Relaxed structures: CdIn4P4Se

In CdIn4P4Se, every Cd atom was replaced by Zn or Pb. Each began in the structure of CdIn4P4Se, and the atoms and the lattice relaxed within its symmetry.

CdIn4P4Se (R3m), relaxed in r2SCAN-L (VASP):
{"group": "R3m", "cell": {"a": 4.204, "c": 51.967}, "sites": [["Cd", "3a", 0, 0, 0.9999], ["In", "3a", 0, 0, 0.2032], ["In", "3a", 0, 0, 0.4058], ["In", "3a", 0, 0, 0.6022], ["In", "3a", 0, 0, 0.8043], ["P", "3a", 0, 0, 0.1535], ["P", "3a", 0, 0, 0.5524], ["P", "3a", 0, 0, 0.7546], ["P", "3a", 0, 0, 0.9513], ["Se", "3a", 0, 0, 0.3552]]}

CdIn4P4Se (R3m), relaxed in r2SCAN+rVV10 (our DFT code):
{"group": "R3m", "cell": {"a": 4.178, "c": 51.612}, "sites": [["Cd", "3a", 0, 0, 0], ["In", "3a", 0, 0, 0.2033], ["In", "3a", 0, 0, 0.4055], ["In", "3a", 0, 0, 0.6023], ["In", "3a", 0, 0, 0.8043], ["P", "3a", 0, 0, 0.1535], ["P", "3a", 0, 0, 0.5525], ["P", "3a", 0, 0, 0.7545], ["P", "3a", 0, 0, 0.9516], ["Se", "3a", 0, 0, 0.3549]]}

CdIn4P4Se (R3m), relaxed in LDA (SIESTA):
{"group": "R3m", "cell": {"a": 4.146, "c": 51.089}, "sites": [["Cd", "3a", 0, 0, 0], ["In", "3a", 0, 0, 0.1958], ["In", "3a", 0, 0, 0.3974], ["In", "3a", 0, 0, 0.5948], ["In", "3a", 0, 0, 0.7965], ["P", "3a", 0, 0, 0.0481], ["P", "3a", 0, 0, 0.2457], ["P", "3a", 0, 0, 0.4472], ["P", "3a", 0, 0, 0.8464], ["Se", "3a", 0, 0, 0.6457]]}

ZnIn4P4Se (R3m), relaxed in r2SCAN+rVV10 (our DFT code):
{"group": "R3m", "cell": {"a": 4.139, "c": 50.506}, "sites": [["In", "3a", 0, 0, 0.2042], ["In", "3a", 0, 0, 0.4028], ["In", "3a", 0, 0, 0.605], ["In", "3a", 0, 0, 0.8034], ["P", "3a", 0, 0, 0.1534], ["P", "3a", 0, 0, 0.5543], ["P", "3a", 0, 0, 0.7526], ["P", "3a", 0, 0, 0.955], ["Se", "3a", 0, 0, 0.3509], ["Zn", "3a", 0, 0, 0.0008]]}

ZnIn4P4Se (R3m), relaxed in LDA (SIESTA):
{"group": "R3m", "cell": {"a": 4.108, "c": 50.069}, "sites": [["In", "3a", 0, 0, 0.2043], ["In", "3a", 0, 0, 0.4026], ["In", "3a", 0, 0, 0.6052], ["In", "3a", 0, 0, 0.8033], ["P", "3a", 0, 0, 0.1535], ["P", "3a", 0, 0, 0.5544], ["P", "3a", 0, 0, 0.7525], ["P", "3a", 0, 0, 0.9552], ["Se", "3a", 0, 0, 0.3504], ["Zn", "3a", 0, 0, 0.0009]]}

PbIn4P4Se (R3m), unstable to distortion according to a learned potential, relaxed in PBEsol (our DFT code):
{"group": "R3m", "cell": {"a": 4.195, "c": 54.21}, "sites": [["In", "3a", 0, 0, 0.1943], ["In", "3a", 0, 0, 0.4031], ["In", "3a", 0, 0, 0.5896], ["In", "3a", 0, 0, 0.7986], ["P", "3a", 0, 0, 0.0542], ["P", "3a", 0, 0, 0.242], ["P", "3a", 0, 0, 0.4507], ["P", "3a", 0, 0, 0.8463], ["Pb", "3a", 0, 0, 0.0003], ["Se", "3a", 0, 0, 0.6384]]}

PbIn4P4Se (R3m), unstable to distortion according to a learned potential, relaxed in r2SCAN (our DFT code):
{"group": "R3m", "cell": {"a": 4.216, "c": 54.563}, "sites": [["In", "3a", 0, 0, 0.1943], ["In", "3a", 0, 0, 0.4032], ["In", "3a", 0, 0, 0.5895], ["In", "3a", 0, 0, 0.7987], ["P", "3a", 0, 0, 0.0545], ["P", "3a", 0, 0, 0.242], ["P", "3a", 0, 0, 0.4508], ["P", "3a", 0, 0, 0.8463], ["Pb", "3a", 0, 0, 0.0002], ["Se", "3a", 0, 0, 0.6381]]}

PbIn4P4Se (R3m), unstable to distortion according to a learned potential, relaxed in r2SCAN-L (VASP):
{"group": "R3m", "cell": {"a": 4.218, "c": 54.63}, "sites": [["In", "3a", 0, 0, 0.2013], ["In", "3a", 0, 0, 0.4106], ["In", "3a", 0, 0, 0.5967], ["In", "3a", 0, 0, 0.8058], ["P", "3a", 0, 0, 0.1537], ["P", "3a", 0, 0, 0.5491], ["P", "3a", 0, 0, 0.7581], ["P", "3a", 0, 0, 0.9455], ["Pb", "3a", 0, 0, 0.9996], ["Se", "3a", 0, 0, 0.3618]]}

PbIn4P4Se (R3m), unstable to distortion according to a learned potential, relaxed in r2SCAN+rVV10 (our DFT code):
{"group": "R3m", "cell": {"a": 4.197, "c": 54.371}, "sites": [["In", "3a", 0, 0, 0.1943], ["In", "3a", 0, 0, 0.4032], ["In", "3a", 0, 0, 0.5895], ["In", "3a", 0, 0, 0.7987], ["P", "3a", 0, 0, 0.0544], ["P", "3a", 0, 0, 0.2419], ["P", "3a", 0, 0, 0.4508], ["P", "3a", 0, 0, 0.8463], ["Pb", "3a", 0, 0, 0.0003], ["Se", "3a", 0, 0, 0.6381]]}

PbIn4P4Se (R3m), unstable to distortion according to a learned potential, relaxed in LDA (SIESTA):
{"group": "R3m", "cell": {"a": 4.172, "c": 53.925}, "sites": [["In", "3a", 0, 0, 0.1943], ["In", "3a", 0, 0, 0.4031], ["In", "3a", 0, 0, 0.5896], ["In", "3a", 0, 0, 0.7986], ["P", "3a", 0, 0, 0.0542], ["P", "3a", 0, 0, 0.2419], ["P", "3a", 0, 0, 0.4507], ["P", "3a", 0, 0, 0.8462], ["Pb", "3a", 0, 0, 0.0005], ["Se", "3a", 0, 0, 0.6385]]}

PbIn4P4Se (R3m), held on the lattice of CdIn4P4Se, relaxed in HSE06 (our DFT code):
{"group": "R3m", "cell": {"a": 4.193, "c": 51.792}, "sites": [["In", "3a", 0, 0, 0.202], ["In", "3a", 0, 0, 0.4111], ["In", "3a", 0, 0, 0.5974], ["In", "3a", 0, 0, 0.8063], ["P", "3a", 0, 0, 0.1532], ["P", "3a", 0, 0, 0.5488], ["P", "3a", 0, 0, 0.7575], ["P", "3a", 0, 0, 0.9451], ["Pb", "3a", 0, 0, 0.9996], ["Se", "3a", 0, 0, 0.3614]]}

PbIn4P4Se (R3m), held on the lattice of CdIn4P4Se, relaxed in PBEsol (our DFT code):
{"group": "R3m", "cell": {"a": 4.174, "c": 51.485}, "sites": [["In", "3a", 0, 0, 0.1937], ["In", "3a", 0, 0, 0.4025], ["In", "3a", 0, 0, 0.589], ["In", "3a", 0, 0, 0.798], ["P", "3a", 0, 0, 0.0548], ["P", "3a", 0, 0, 0.2426], ["P", "3a", 0, 0, 0.4511], ["P", "3a", 0, 0, 0.8467], ["Pb", "3a", 0, 0, 0.0005], ["Se", "3a", 0, 0, 0.6388]]}

PbIn4P4Se (R3m), held on the lattice of CdIn4P4Se, relaxed in r2SCAN (our DFT code):
{"group": "R3m", "cell": {"a": 4.195, "c": 51.809}, "sites": [["In", "3a", 0, 0, 0.1937], ["In", "3a", 0, 0, 0.4026], ["In", "3a", 0, 0, 0.5889], ["In", "3a", 0, 0, 0.798], ["P", "3a", 0, 0, 0.0549], ["P", "3a", 0, 0, 0.2425], ["P", "3a", 0, 0, 0.4512], ["P", "3a", 0, 0, 0.8468], ["Pb", "3a", 0, 0, 0.0004], ["Se", "3a", 0, 0, 0.6386]]}

PbIn4P4Se (R3m), held on the lattice of CdIn4P4Se, relaxed in r2SCAN+rVV10 (our DFT code):
{"group": "R3m", "cell": {"a": 4.178, "c": 51.611}, "sites": [["In", "3a", 0, 0, 0.202], ["In", "3a", 0, 0, 0.4112], ["In", "3a", 0, 0, 0.5974], ["In", "3a", 0, 0, 0.8063], ["P", "3a", 0, 0, 0.1532], ["P", "3a", 0, 0, 0.5488], ["P", "3a", 0, 0, 0.7575], ["P", "3a", 0, 0, 0.945], ["Pb", "3a", 0, 0, 0.9995], ["Se", "3a", 0, 0, 0.3615]]}

PbIn4P4Se (R3m), held on the lattice of CdIn4P4Se, relaxed in LDA (SIESTA):
{"group": "R3m", "cell": {"a": 4.146, "c": 51.087}, "sites": [["In", "3a", 0, 0, 0.2021], ["In", "3a", 0, 0, 0.4112], ["In", "3a", 0, 0, 0.5975], ["In", "3a", 0, 0, 0.8063], ["P", "3a", 0, 0, 0.1533], ["P", "3a", 0, 0, 0.5488], ["P", "3a", 0, 0, 0.7575], ["P", "3a", 0, 0, 0.9451], ["Pb", "3a", 0, 0, 0.9993], ["Se", "3a", 0, 0, 0.3612]]}
